Relaxed structures from a DFT study of Zn at the Σ5 (210)[001] symmetric tilt grain boundary in bcc Mo

They can include metastable forms and reference structures, such as a clean host or a free molecule. Learned potentials proposed many of the starting structures, and made any amorphous part.

A periodic cell (Mo145Zn), relaxed in r2SCAN with the first 21 atoms held:
146
Lattice="12.6031 0 0 0 7.0453 0 0 0 26.1918" pbc="T T T"
Mo 9.452 1.679 0
Mo 4.401 1.765 0.131
Mo 6.965 1.769 0.29
Mo 2.405 4.184 1.033
Mo 5.536 4.225 1.046
Mo 8.645 4.182 1.039
Mo 11.814 4.15 1.012
Mo 0.781 6.439 1.406
Mo 10.29 6.401 1.434
Mo 7.126 6.347 1.508
Mo 3.927 6.376 1.476
Mo 11.779 6.347 24.684
Mo 2.375 6.376 24.716
Mo 5.52 6.439 24.786
Mo 8.614 6.401 24.758
Mo 0.765 4.225 25.146
Mo 3.897 4.184 25.158
Mo 7.091 4.15 25.18
Mo 10.26 4.182 25.152
Mo 11.94 1.769 25.902
Mo 1.901 1.765 26.061
Mo 11.819 1.412 2.28
Mo 2.429 1.399 2.37
Mo 5.533 1.379 2.485
Mo 8.664 1.385 2.454
Mo 0.814 3.513 3.028
Mo 10.244 3.515 3.044
Mo 3.977 3.524 3.07
Mo 7.097 3.516 3.09
Mo 2.38 5.648 3.704
Mo 5.531 5.642 3.747
Mo 8.684 5.641 3.729
Mo 11.837 5.652 3.669
Mo 0.802 0.674 4.407
Mo 10.267 0.673 4.427
Mo 3.949 0.678 4.451
Mo 7.107 0.679 4.47
Mo 2.378 2.808 5.142
Mo 11.831 2.808 5.115
Mo 5.53 2.817 5.2
Mo 8.681 2.813 5.178
Mo 0.805 4.909 5.819
Mo 10.259 4.913 5.831
Mo 3.954 4.92 5.853
Mo 7.106 4.922 5.865
Mo 2.377 7.015 6.546
Mo 11.834 7.017 6.52
Mo 5.529 7.021 6.59
Mo 8.683 7.019 6.571
Mo 0.803 2.071 7.243
Mo 3.951 2.08 7.272
Mo 7.103 2.087 7.286
Mo 10.257 2.077 7.254
Mo 2.381 4.172 7.932
Mo 11.831 4.171 7.908
Mo 5.532 4.188 7.99
Mo 8.683 4.185 7.967
Mo 0.8 6.309 8.641
Mo 10.243 6.325 8.648
Mo 3.962 6.324 8.675
Mo 7.103 6.328 8.698
Mo 2.37 1.33 9.391
Mo 5.528 1.349 9.437
Mo 11.832 1.337 9.372
Mo 8.68 1.355 9.412
Mo 0.795 3.459 10.021
Mo 3.938 3.475 10.049
Mo 10.273 3.476 10.029
Mo 7.11 3.499 10.058
Mo 11.822 5.611 10.615
Mo 2.38 5.601 10.663
Mo 5.509 5.598 10.822
Mo 8.738 5.611 10.751
Mo 0.794 0.594 11.674
Mo 3.978 0.617 11.685
Mo 7.08 0.609 11.692
Mo 10.21 0.643 11.656
Mo 11.839 2.75 12.052
Mo 2.351 2.779 12.055
Mo 5.512 2.881 12.078
Mo 8.697 2.875 12.066
Zn 0.719 4.978 12.602
Mo 10.826 5.323 13.024
Mo 3.149 5.382 13.146
Mo 8.295 5.299 13.256
Mo 5.672 5.296 13.358
Mo 7.074 2.846 14.139
Mo 0.788 2.882 14.13
Mo 3.962 2.915 14.13
Mo 10.195 2.91 14.13
Mo 2.344 0.698 14.597
Mo 5.488 0.72 14.595
Mo 8.66 0.7 14.571
Mo 11.798 0.678 14.567
Mo 0.768 5.69 15.262
Mo 3.947 5.692 15.537
Mo 10.18 5.681 15.475
Mo 7.073 5.689 15.575
Mo 2.357 3.582 16.127
Mo 11.793 3.574 16.116
Mo 8.627 3.547 16.165
Mo 5.512 3.551 16.181
Mo 0.769 1.414 16.76
Mo 3.918 1.431 16.814
Mo 7.072 1.422 16.841
Mo 10.227 1.419 16.793
Mo 2.328 6.389 17.504
Mo 8.652 6.379 17.546
Mo 11.815 6.382 17.482
Mo 5.498 6.381 17.562
Mo 10.223 4.246 18.23
Mo 0.772 4.262 18.182
Mo 3.922 4.247 18.259
Mo 7.072 4.237 18.296
Mo 2.346 2.142 18.912
Mo 8.646 2.131 18.943
Mo 11.798 2.138 18.9
Mo 5.495 2.132 18.958
Mo 0.772 0.028 19.6
Mo 10.223 0.025 19.625
Mo 3.919 0.028 19.651
Mo 7.07 0.022 19.682
Mo 2.346 4.967 20.337
Mo 11.802 4.965 20.32
Mo 5.496 4.957 20.38
Mo 8.65 4.958 20.366
Mo 0.769 2.86 20.986
Mo 3.918 2.853 21.048
Mo 10.221 2.853 21.017
Mo 7.069 2.848 21.08
Mo 2.349 0.715 21.74
Mo 11.797 0.712 21.721
Mo 5.497 0.711 21.789
Mo 8.636 0.708 21.769
Mo 0.772 5.671 22.446
Mo 3.921 5.678 22.49
Mo 7.069 5.679 22.528
Mo 10.222 5.671 22.466
Mo 2.327 3.549 23.117
Mo 8.664 3.54 23.146
Mo 11.813 3.542 23.097
Mo 5.489 3.538 23.16
Mo 0.766 1.398 23.705
Mo 10.242 1.405 23.737
Mo 3.868 1.416 23.818
Mo 7.081 1.427 23.915

A periodic cell (Mo145Zn), relaxed in r2SCAN with the first 21 atoms held:
146
Lattice="12.6031 0 0 0 7.0453 0 0 0 26.1918" pbc="T T T"
Mo 9.452 1.679 0
Mo 4.401 1.765 0.131
Mo 6.965 1.769 0.29
Mo 2.405 4.184 1.033
Mo 5.536 4.225 1.046
Mo 8.645 4.182 1.039
Mo 11.814 4.15 1.012
Mo 0.781 6.439 1.406
Mo 10.29 6.401 1.434
Mo 7.126 6.347 1.508
Mo 3.927 6.376 1.476
Mo 11.779 6.347 24.684
Mo 2.375 6.376 24.716
Mo 5.52 6.439 24.786
Mo 8.614 6.401 24.758
Mo 0.765 4.225 25.146
Mo 3.897 4.184 25.158
Mo 7.091 4.15 25.18
Mo 10.26 4.182 25.152
Mo 11.94 1.769 25.902
Mo 1.901 1.765 26.061
Mo 11.818 1.411 2.278
Mo 2.425 1.401 2.373
Mo 5.528 1.378 2.484
Mo 8.661 1.384 2.453
Mo 0.811 3.517 3.032
Mo 10.241 3.514 3.042
Mo 3.973 3.525 3.072
Mo 7.093 3.516 3.089
Mo 5.525 5.642 3.748
Mo 8.68 5.639 3.726
Mo 2.375 5.652 3.707
Mo 11.833 5.653 3.67
Mo 0.799 0.678 4.41
Mo 10.263 0.671 4.425
Mo 3.943 0.681 4.455
Mo 7.101 0.677 4.467
Mo 11.827 2.808 5.114
Mo 2.372 2.815 5.15
Mo 5.519 2.818 5.2
Mo 8.674 2.809 5.17
Mo 0.799 4.915 5.823
Mo 10.252 4.91 5.828
Mo 3.945 4.923 5.855
Mo 7.098 4.921 5.864
Mo 11.826 7.018 6.521
Mo 2.369 7.023 6.554
Mo 5.514 7.023 6.591
Mo 8.675 7.016 6.562
Mo 0.794 2.079 7.246
Mo 3.939 2.09 7.278
Mo 7.092 2.082 7.281
Mo 10.249 2.071 7.251
Mo 8.668 4.175 7.945
Mo 11.825 4.172 7.907
Mo 2.366 4.188 7.955
Mo 5.516 4.189 7.99
Mo 0.803 6.326 8.642
Mo 10.245 6.311 8.647
Mo 3.941 6.328 8.693
Mo 7.082 6.329 8.682
Mo 8.67 1.334 9.4
Mo 11.815 1.34 9.372
Mo 2.362 1.356 9.401
Mo 5.51 1.351 9.439
Mo 0.764 3.477 10.021
Mo 10.242 3.461 10.026
Mo 3.926 3.499 10.054
Mo 7.098 3.479 10.056
Mo 11.821 5.61 10.612
Mo 2.304 5.613 10.746
Mo 8.663 5.605 10.671
Mo 5.533 5.601 10.821
Mo 0.825 0.648 11.65
Mo 3.954 0.611 11.687
Mo 7.056 0.618 11.694
Mo 10.238 0.595 11.68
Mo 8.684 2.78 12.059
Mo 11.799 2.754 12.053
Mo 2.332 2.877 12.061
Mo 5.517 2.884 12.079
Zn 10.324 4.979 12.607
Mo 0.218 5.342 13.015
Mo 2.744 5.302 13.247
Mo 7.891 5.372 13.155
Mo 5.365 5.297 13.36
Mo 3.95 2.849 14.137
Mo 0.825 2.919 14.124
Mo 7.059 2.911 14.134
Mo 10.234 2.88 14.133
Mo 2.358 0.703 14.562
Mo 5.532 0.72 14.594
Mo 8.677 0.702 14.604
Mo 11.825 0.68 14.566
Mo 10.247 5.689 15.269
Mo 0.839 5.683 15.47
Mo 7.073 5.693 15.54
Mo 3.947 5.691 15.57
Mo 8.655 3.582 16.134
Mo 11.822 3.576 16.116
Mo 2.385 3.549 16.157
Mo 5.502 3.552 16.182
Mo 0.781 1.423 16.784
Mo 3.94 1.424 16.834
Mo 7.096 1.429 16.82
Mo 10.239 1.413 16.768
Mo 2.36 6.382 17.537
Mo 8.684 6.387 17.513
Mo 11.798 6.385 17.482
Mo 5.518 6.382 17.561
Mo 0.786 4.248 18.222
Mo 10.239 4.261 18.189
Mo 3.943 4.24 18.285
Mo 7.094 4.246 18.269
Mo 2.361 2.134 18.933
Mo 8.66 2.14 18.922
Mo 11.806 2.14 18.9
Mo 5.515 2.133 18.957
Mo 0.778 0.028 19.615
Mo 10.229 0.027 19.61
Mo 3.939 0.024 19.665
Mo 7.092 0.028 19.668
Mo 8.661 4.962 20.349
Mo 11.804 4.967 20.32
Mo 2.357 4.963 20.353
Mo 5.515 4.958 20.38
Mo 0.776 2.856 20.999
Mo 10.228 2.858 21.004
Mo 3.932 2.85 21.057
Mo 7.083 2.852 21.071
Mo 11.801 0.714 21.721
Mo 2.36 0.711 21.75
Mo 5.508 0.711 21.788
Mo 8.647 0.713 21.758
Mo 0.776 5.669 22.449
Mo 3.933 5.675 22.497
Mo 7.08 5.683 22.52
Mo 10.227 5.673 22.461
Mo 2.331 3.545 23.124
Mo 8.669 3.545 23.138
Mo 11.814 3.542 23.097
Mo 5.498 3.539 23.161
Mo 0.769 1.396 23.708
Mo 10.244 1.407 23.734
Mo 3.875 1.415 23.822
Mo 7.09 1.429 23.913

A periodic cell (Mo145Zn), relaxed in r2SCAN with the first 21 atoms held:
146
Lattice="12.6031 0 0 0 7.0453 0 0 0 26.1918" pbc="T T T"
Mo 9.452 1.679 0
Mo 4.401 1.765 0.131
Mo 6.965 1.769 0.29
Mo 2.405 4.184 1.033
Mo 5.536 4.225 1.046
Mo 8.645 4.182 1.039
Mo 11.814 4.15 1.012
Mo 0.781 6.439 1.406
Mo 10.29 6.401 1.434
Mo 7.126 6.347 1.508
Mo 3.927 6.376 1.476
Mo 11.779 6.347 24.684
Mo 2.375 6.376 24.716
Mo 5.52 6.439 24.786
Mo 8.614 6.401 24.758
Mo 0.765 4.225 25.146
Mo 3.897 4.184 25.158
Mo 7.091 4.15 25.18
Mo 10.26 4.182 25.152
Mo 11.94 1.769 25.902
Mo 1.901 1.765 26.061
Mo 11.812 1.42 2.283
Mo 2.422 1.409 2.373
Mo 5.531 1.384 2.482
Mo 8.66 1.396 2.461
Mo 0.808 3.524 3.03
Mo 10.239 3.532 3.048
Mo 3.973 3.531 3.067
Mo 7.094 3.528 3.088
Mo 2.373 5.66 3.695
Mo 5.526 5.654 3.75
Mo 8.681 5.656 3.728
Mo 11.83 5.668 3.682
Mo 0.795 0.693 4.409
Mo 3.941 0.693 4.446
Mo 10.26 0.691 4.428
Mo 7.105 0.694 4.464
Mo 11.827 2.826 5.125
Mo 2.369 2.837 5.153
Mo 5.521 2.831 5.191
Mo 8.677 2.836 5.186
Mo 0.794 4.931 5.812
Mo 3.946 4.936 5.838
Mo 10.251 4.934 5.835
Mo 7.103 4.938 5.864
Mo 11.819 0.002 6.528
Mo 2.364 7.043 6.529
Mo 5.526 0.004 6.575
Mo 8.68 7.042 6.577
Mo 0.792 2.106 7.237
Mo 3.938 2.107 7.259
Mo 7.095 2.107 7.288
Mo 10.251 2.106 7.268
Mo 11.817 4.208 7.92
Mo 2.366 4.226 7.974
Mo 5.526 4.21 7.96
Mo 8.674 4.218 7.984
Mo 0.76 6.359 8.604
Mo 3.97 6.36 8.627
Mo 7.107 6.346 8.69
Mo 10.233 6.344 8.669
Mo 2.363 1.331 9.406
Mo 5.516 1.393 9.407
Mo 8.668 1.373 9.425
Mo 11.817 1.392 9.374
Mo 0.797 3.503 10.006
Mo 3.922 3.504 10.022
Mo 10.254 3.515 10.05
Mo 7.081 3.519 10.067
Mo 11.862 5.646 10.648
Zn 2.358 5.712 10.579
Mo 5.455 5.643 10.688
Mo 8.678 5.622 10.824
Mo 7.117 0.618 11.677
Mo 10.205 0.631 11.658
Mo 0.735 0.691 11.659
Mo 3.991 0.679 11.682
Mo 2.353 2.831 12.048
Mo 11.85 2.863 12.05
Mo 5.468 2.874 12.062
Mo 8.668 2.89 12.081
Mo 0.997 5.278 12.822
Mo 3.597 5.277 12.89
Mo 11.135 5.354 13.126
Mo 6.059 5.353 13.186
Mo 8.606 5.271 13.384
Mo 7.097 2.843 14.132
Mo 0.765 2.92 14.105
Mo 3.955 2.914 14.119
Mo 10.215 2.852 14.129
Mo 2.351 0.63 14.503
Mo 11.847 0.661 14.521
Mo 5.476 0.677 14.551
Mo 8.663 0.698 14.59
Mo 0.766 5.643 15.373
Mo 3.973 5.649 15.425
Mo 10.219 5.658 15.547
Mo 7.089 5.661 15.57
Mo 2.36 3.531 16.127
Mo 11.791 3.522 16.139
Mo 5.526 3.517 16.162
Mo 8.651 3.522 16.177
Mo 0.782 1.387 16.757
Mo 3.93 1.389 16.786
Mo 7.079 1.395 16.83
Mo 10.231 1.395 16.81
Mo 2.357 6.361 17.504
Mo 5.498 6.357 17.539
Mo 11.817 6.361 17.51
Mo 8.654 6.355 17.554
Mo 0.783 4.226 18.203
Mo 3.932 4.224 18.232
Mo 7.078 4.216 18.287
Mo 10.23 4.218 18.258
Mo 2.355 2.119 18.909
Mo 5.499 2.112 18.941
Mo 8.648 2.108 18.948
Mo 11.806 2.113 18.914
Mo 0.784 0.006 19.602
Mo 3.927 0.006 19.634
Mo 10.227 0.004 19.642
Mo 7.068 0.005 19.677
Mo 2.356 4.947 20.336
Mo 11.808 4.947 20.332
Mo 5.5 4.939 20.37
Mo 8.65 4.94 20.368
Mo 0.777 2.841 20.991
Mo 3.923 2.837 21.037
Mo 10.224 2.836 21.028
Mo 7.07 2.835 21.078
Mo 2.356 0.702 21.736
Mo 11.802 0.697 21.727
Mo 5.498 0.698 21.779
Mo 8.637 0.694 21.771
Mo 0.777 5.659 22.446
Mo 3.924 5.668 22.483
Mo 7.069 5.672 22.526
Mo 10.224 5.657 22.472
Mo 2.331 3.539 23.117
Mo 11.815 3.529 23.103
Mo 5.491 3.531 23.157
Mo 8.664 3.529 23.15
Mo 0.771 1.389 23.707
Mo 10.242 1.397 23.741
Mo 3.873 1.409 23.817
Mo 7.077 1.423 23.915

A periodic cell (Mo145Zn), relaxed in r2SCAN with the first 21 atoms held:
146
Lattice="12.6031 0 0 0 7.0453 0 0 0 26.1918" pbc="T T T"
Mo 9.452 1.679 0
Mo 4.401 1.765 0.131
Mo 6.965 1.769 0.29
Mo 2.405 4.184 1.033
Mo 5.536 4.225 1.046
Mo 8.645 4.182 1.039
Mo 11.814 4.15 1.012
Mo 0.781 6.439 1.406
Mo 10.29 6.401 1.434
Mo 7.126 6.347 1.508
Mo 3.927 6.376 1.476
Mo 11.779 6.347 24.684
Mo 2.375 6.376 24.716
Mo 5.52 6.439 24.786
Mo 8.614 6.401 24.758
Mo 0.765 4.225 25.146
Mo 3.897 4.184 25.158
Mo 7.091 4.15 25.18
Mo 10.26 4.182 25.152
Mo 11.94 1.769 25.902
Mo 1.901 1.765 26.061
Mo 11.819 1.423 2.289
Mo 2.424 1.409 2.371
Mo 5.531 1.391 2.486
Mo 8.666 1.394 2.453
Mo 0.809 3.533 3.036
Mo 10.245 3.531 3.048
Mo 3.973 3.535 3.067
Mo 7.096 3.526 3.084
Mo 2.373 5.667 3.713
Mo 5.529 5.654 3.731
Mo 8.687 5.656 3.733
Mo 11.835 5.671 3.677
Mo 0.797 0.698 4.412
Mo 3.942 0.696 4.444
Mo 10.27 0.693 4.429
Mo 7.106 0.695 4.46
Mo 2.372 2.83 5.149
Mo 11.83 2.839 5.138
Mo 5.525 2.845 5.197
Mo 8.682 2.829 5.173
Mo 0.796 4.937 5.829
Mo 3.944 4.941 5.838
Mo 7.107 4.941 5.847
Mo 10.261 4.936 5.836
Mo 2.359 0.005 6.548
Mo 11.832 0.002 6.543
Mo 5.522 0.003 6.555
Mo 8.694 0.004 6.562
Mo 0.797 2.11 7.263
Mo 3.943 2.111 7.258
Mo 7.102 2.11 7.263
Mo 10.256 2.109 7.268
Mo 2.365 4.213 7.937
Mo 8.689 4.211 7.945
Mo 5.525 4.232 7.994
Mo 11.83 4.22 7.962
Mo 3.915 6.367 8.626
Mo 7.13 6.366 8.628
Mo 0.783 6.346 8.666
Mo 10.267 6.347 8.67
Mo 5.521 1.338 9.421
Mo 2.366 1.395 9.388
Mo 8.679 1.396 9.393
Mo 11.826 1.375 9.408
Mo 0.803 3.518 10.049
Mo 3.955 3.508 10.022
Mo 7.084 3.513 10.023
Mo 10.237 3.519 10.049
Zn 5.516 5.718 10.587
Mo 2.42 5.648 10.67
Mo 8.628 5.648 10.662
Mo 11.822 5.626 10.818
Mo 0.76 0.628 11.662
Mo 10.279 0.636 11.66
Mo 3.886 0.686 11.684
Mo 7.147 0.695 11.676
Mo 5.52 2.837 12.053
Mo 2.405 2.874 12.055
Mo 8.628 2.88 12.06
Mo 11.814 2.895 12.073
Mo 6.844 5.289 12.849
Mo 4.239 5.279 12.874
Mo 9.307 5.386 13.144
Mo 1.778 5.356 13.162
Mo 11.835 5.276 13.376
Mo 0.768 2.851 14.126
Mo 3.913 2.917 14.118
Mo 7.099 2.933 14.116
Mo 10.25 2.862 14.126
Mo 5.508 0.635 14.512
Mo 2.392 0.676 14.531
Mo 8.615 0.678 14.534
Mo 11.799 0.704 14.581
Mo 3.9 5.649 15.413
Mo 7.105 5.651 15.399
Mo 0.769 5.666 15.553
Mo 10.238 5.664 15.553
Mo 2.334 3.523 16.148
Mo 5.501 3.532 16.142
Mo 8.668 3.524 16.153
Mo 11.805 3.528 16.167
Mo 0.777 1.401 16.807
Mo 3.932 1.39 16.784
Mo 7.072 1.391 16.782
Mo 10.222 1.4 16.811
Mo 2.364 6.364 17.52
Mo 5.503 6.362 17.521
Mo 8.638 6.364 17.527
Mo 11.803 6.362 17.54
Mo 3.933 4.228 18.229
Mo 7.075 4.228 18.236
Mo 0.779 4.221 18.256
Mo 10.222 4.223 18.26
Mo 2.359 2.116 18.923
Mo 5.501 2.121 18.927
Mo 8.639 2.118 18.93
Mo 11.798 2.112 18.932
Mo 0.784 0.009 19.635
Mo 3.938 0.009 19.633
Mo 7.065 0.01 19.646
Mo 10.207 0.009 19.642
Mo 2.36 4.949 20.347
Mo 11.798 4.949 20.344
Mo 5.502 4.945 20.358
Mo 8.64 4.946 20.358
Mo 0.775 2.842 21.013
Mo 3.928 2.841 21.036
Mo 10.214 2.841 21.027
Mo 7.068 2.841 21.057
Mo 2.359 0.701 21.746
Mo 11.795 0.698 21.737
Mo 5.5 0.704 21.77
Mo 8.631 0.699 21.762
Mo 0.776 5.66 22.459
Mo 3.928 5.67 22.484
Mo 7.067 5.677 22.513
Mo 10.216 5.662 22.472
Mo 2.332 3.539 23.123
Mo 5.492 3.536 23.149
Mo 8.661 3.534 23.142
Mo 11.812 3.531 23.11
Mo 0.769 1.39 23.712
Mo 10.237 1.401 23.74
Mo 3.876 1.41 23.818
Mo 7.079 1.426 23.912

A periodic cell (Mo145Zn), relaxed in r2SCAN with the first 21 atoms held:
146
Lattice="12.6031 0 0 0 7.0453 0 0 0 26.1918" pbc="T T T"
Mo 9.452 1.679 0
Mo 4.401 1.765 0.131
Mo 6.965 1.769 0.29
Mo 2.405 4.184 1.033
Mo 5.536 4.225 1.046
Mo 8.645 4.182 1.039
Mo 11.814 4.15 1.012
Mo 0.781 6.439 1.406
Mo 10.29 6.401 1.434
Mo 7.126 6.347 1.508
Mo 3.927 6.376 1.476
Mo 11.779 6.347 24.684
Mo 2.375 6.376 24.716
Mo 5.52 6.439 24.786
Mo 8.614 6.401 24.758
Mo 0.765 4.225 25.146
Mo 3.897 4.184 25.158
Mo 7.091 4.15 25.18
Mo 10.26 4.182 25.152
Mo 11.94 1.769 25.902
Mo 1.901 1.765 26.061
Mo 11.823 1.418 2.28
Mo 2.429 1.411 2.379
Mo 5.532 1.387 2.483
Mo 8.665 1.397 2.456
Mo 0.816 3.531 3.035
Mo 10.246 3.526 3.042
Mo 3.974 3.538 3.071
Mo 7.096 3.526 3.086
Mo 2.379 5.667 3.706
Mo 5.53 5.656 3.75
Mo 8.688 5.652 3.716
Mo 11.839 5.668 3.68
Mo 0.805 0.696 4.411
Mo 3.945 0.698 4.448
Mo 10.27 0.691 4.426
Mo 7.108 0.693 4.461
Mo 11.833 2.827 5.124
Mo 2.376 2.839 5.159
Mo 5.527 2.832 5.193
Mo 8.684 2.839 5.181
Mo 0.806 4.934 5.827
Mo 10.264 4.933 5.819
Mo 3.948 4.941 5.852
Mo 7.105 4.939 5.851
Mo 11.842 0.003 6.526
Mo 8.688 7.044 6.546
Mo 2.373 -0.001 6.56
Mo 5.517 0.004 6.575
Mo 10.259 2.108 7.243
Mo 0.801 2.106 7.259
Mo 3.949 2.111 7.282
Mo 7.105 2.107 7.267
Mo 11.841 4.208 7.919
Mo 2.377 4.22 7.972
Mo 5.522 4.211 7.962
Mo 8.683 4.229 7.986
Mo 7.072 6.364 8.635
Mo 10.285 6.361 8.61
Mo 0.815 6.345 8.662
Mo 3.938 6.346 8.684
Mo 8.68 1.334 9.414
Mo 2.376 1.374 9.415
Mo 5.523 1.394 9.408
Mo 11.833 1.393 9.373
Mo 0.785 3.514 10.041
Mo 7.115 3.503 10.028
Mo 10.242 3.509 10.008
Mo 3.956 3.521 10.065
Mo 11.786 5.647 10.642
Zn 8.676 5.714 10.585
Mo 5.585 5.646 10.696
Mo 2.362 5.624 10.818
Mo 0.832 0.64 11.652
Mo 3.92 0.617 11.674
Mo 7.044 0.676 11.693
Mo 10.3 0.699 11.659
Mo 8.684 2.832 12.052
Mo 2.361 2.892 12.074
Mo 5.564 2.869 12.063
Mo 11.786 2.869 12.05
Mo 10.058 5.286 12.809
Mo 7.462 5.271 12.913
Mo 12.524 5.379 13.115
Mo 4.999 5.334 13.197
Mo 2.439 5.272 13.377
Mo 3.924 2.837 14.132
Mo 0.805 2.863 14.123
Mo 7.063 2.903 14.126
Mo 10.25 2.931 14.105
Mo 8.666 0.63 14.508
Mo 11.765 0.664 14.515
Mo 2.341 0.698 14.582
Mo 5.535 0.676 14.555
Mo 7.04 5.648 15.438
Mo 10.241 5.643 15.368
Mo 0.79 5.659 15.542
Mo 3.924 5.661 15.567
Mo 8.646 3.529 16.136
Mo 11.817 3.524 16.137
Mo 2.359 3.523 16.17
Mo 5.482 3.516 16.164
Mo 0.772 1.397 16.8
Mo 3.928 1.395 16.825
Mo 7.076 1.386 16.797
Mo 10.22 1.387 16.759
Mo 2.351 6.357 17.545
Mo 5.51 6.356 17.54
Mo 8.648 6.359 17.513
Mo 11.789 6.364 17.509
Mo 0.774 4.22 18.249
Mo 7.077 4.224 18.244
Mo 10.222 4.227 18.209
Mo 3.931 4.215 18.279
Mo 2.353 2.109 18.938
Mo 5.506 2.111 18.943
Mo 8.645 2.118 18.92
Mo 11.793 2.116 18.912
Mo 0.768 0.008 19.631
Mo 10.211 0.007 19.61
Mo 3.937 0.004 19.661
Mo 7.078 0.006 19.653
Mo 8.646 4.944 20.349
Mo 11.793 4.948 20.331
Mo 2.352 4.945 20.355
Mo 5.508 4.94 20.371
Mo 0.767 2.84 21.009
Mo 10.216 2.84 21.008
Mo 3.926 2.835 21.057
Mo 7.074 2.838 21.061
Mo 11.793 0.699 21.727
Mo 2.355 0.698 21.752
Mo 5.504 0.699 21.78
Mo 8.638 0.699 21.754
Mo 0.771 5.658 22.457
Mo 3.929 5.666 22.495
Mo 7.072 5.674 22.516
Mo 10.217 5.662 22.46
Mo 2.33 3.536 23.128
Mo 8.663 3.535 23.137
Mo 11.81 3.531 23.102
Mo 5.494 3.531 23.158
Mo 0.766 1.391 23.711
Mo 10.237 1.399 23.736
Mo 3.874 1.409 23.823
Mo 7.084 1.425 23.912

A periodic cell (Mo145Zn), relaxed in r2SCAN with the first 21 atoms held:
146
Lattice="12.6031 0 0 0 7.0453 0 0 0 26.1918" pbc="T T T"
Mo 9.452 1.679 0
Mo 4.401 1.765 0.131
Mo 6.965 1.769 0.29
Mo 2.405 4.184 1.033
Mo 5.536 4.225 1.046
Mo 8.645 4.182 1.039
Mo 11.814 4.15 1.012
Mo 0.781 6.439 1.406
Mo 10.29 6.401 1.434
Mo 7.126 6.347 1.508
Mo 3.927 6.376 1.476
Mo 11.779 6.347 24.684
Mo 2.375 6.376 24.716
Mo 5.52 6.439 24.786
Mo 8.614 6.401 24.758
Mo 0.765 4.225 25.146
Mo 3.897 4.184 25.158
Mo 7.091 4.15 25.18
Mo 10.26 4.182 25.152
Mo 11.94 1.769 25.902
Mo 1.901 1.765 26.061
Mo 11.821 1.422 2.284
Mo 2.431 1.407 2.371
Mo 5.532 1.392 2.492
Mo 8.661 1.393 2.454
Mo 0.813 3.525 3.03
Mo 10.244 3.525 3.043
Mo 3.976 3.537 3.071
Mo 7.096 3.53 3.089
Mo 2.378 5.665 3.712
Mo 5.53 5.656 3.742
Mo 8.686 5.655 3.733
Mo 11.837 5.664 3.664
Mo 0.801 0.694 4.409
Mo 3.949 0.695 4.447
Mo 10.269 0.688 4.426
Mo 7.106 0.694 4.464
Mo 2.374 2.828 5.146
Mo 11.832 2.836 5.133
Mo 5.527 2.842 5.203
Mo 8.684 2.826 5.175
Mo 0.803 4.93 5.813
Mo 10.259 4.929 5.823
Mo 3.953 4.939 5.851
Mo 7.105 4.94 5.864
Mo 2.378 0.004 6.545
Mo 11.833 7.043 6.512
Mo 8.68 0.001 6.564
Mo 5.526 7.044 6.587
Mo 0.799 2.106 7.237
Mo 10.259 2.103 7.248
Mo 3.947 2.108 7.278
Mo 7.106 2.108 7.288
Mo 2.381 4.208 7.933
Mo 8.678 4.208 7.949
Mo 5.529 4.221 7.994
Mo 11.831 4.223 7.964
Mo 0.826 6.357 8.604
Mo 10.226 6.356 8.614
Mo 3.963 6.346 8.68
Mo 7.092 6.347 8.69
Mo 11.828 1.33 9.397
Mo 2.373 1.392 9.384
Mo 5.526 1.375 9.433
Mo 8.678 1.391 9.397
Mo 0.785 3.505 10.006
Mo 10.265 3.498 10.014
Mo 3.935 3.517 10.058
Mo 7.111 3.519 10.069
Zn 11.824 5.71 10.577
Mo 2.323 5.645 10.654
Mo 8.736 5.643 10.678
Mo 5.523 5.623 10.835
Mo 3.982 0.629 11.666
Mo 7.065 0.619 11.68
Mo 0.848 0.692 11.657
Mo 10.198 0.678 11.673
Mo 11.826 2.826 12.046
Mo 2.329 2.871 12.051
Mo 5.516 2.891 12.084
Mo 8.714 2.862 12.059
Mo 0.555 5.28 12.831
Mo 10.556 5.269 12.878
Mo 3.019 5.367 13.136
Mo 8.088 5.331 13.168
Mo 5.543 5.271 13.395
Mo 7.071 2.839 14.136
Mo 0.802 2.925 14.105
Mo 3.953 2.855 14.13
Mo 10.215 2.907 14.117
Mo 11.814 0.627 14.5
Mo 2.32 0.667 14.528
Mo 8.688 0.668 14.544
Mo 5.5 0.702 14.597
Mo 0.803 5.647 15.38
Mo 10.193 5.646 15.411
Mo 3.941 5.661 15.557
Mo 7.072 5.662 15.566
Mo 2.371 3.524 16.144
Mo 11.802 3.533 16.123
Mo 5.506 3.522 16.182
Mo 8.633 3.518 16.156
Mo 0.772 1.391 16.759
Mo 3.927 1.398 16.82
Mo 7.076 1.395 16.831
Mo 10.226 1.388 16.776
Mo 2.343 6.363 17.518
Mo 8.658 6.358 17.532
Mo 11.802 6.362 17.498
Mo 5.503 6.355 17.56
Mo 0.775 4.227 18.205
Mo 10.226 4.226 18.218
Mo 3.929 4.221 18.271
Mo 7.077 4.216 18.286
Mo 2.348 2.117 18.92
Mo 8.649 2.112 18.934
Mo 11.798 2.119 18.903
Mo 5.501 2.109 18.956
Mo 0.771 0.008 19.603
Mo 10.222 0.006 19.617
Mo 3.923 0.007 19.658
Mo 7.077 0.005 19.677
Mo 2.348 4.948 20.345
Mo 11.8 4.948 20.324
Mo 5.502 4.94 20.378
Mo 8.652 4.942 20.36
Mo 0.769 2.841 20.992
Mo 10.222 2.839 21.011
Mo 3.921 2.837 21.053
Mo 7.072 2.834 21.079
Mo 2.352 0.7 21.744
Mo 11.798 0.7 21.721
Mo 5.5 0.698 21.787
Mo 8.64 0.696 21.764
Mo 0.771 5.659 22.445
Mo 3.924 5.667 22.493
Mo 7.072 5.672 22.526
Mo 10.222 5.66 22.463
Mo 2.328 3.537 23.122
Mo 8.664 3.533 23.144
Mo 11.812 3.532 23.099
Mo 5.492 3.529 23.163
Mo 0.766 1.389 23.708
Mo 10.241 1.398 23.736
Mo 3.87 1.41 23.821
Mo 7.083 1.423 23.916
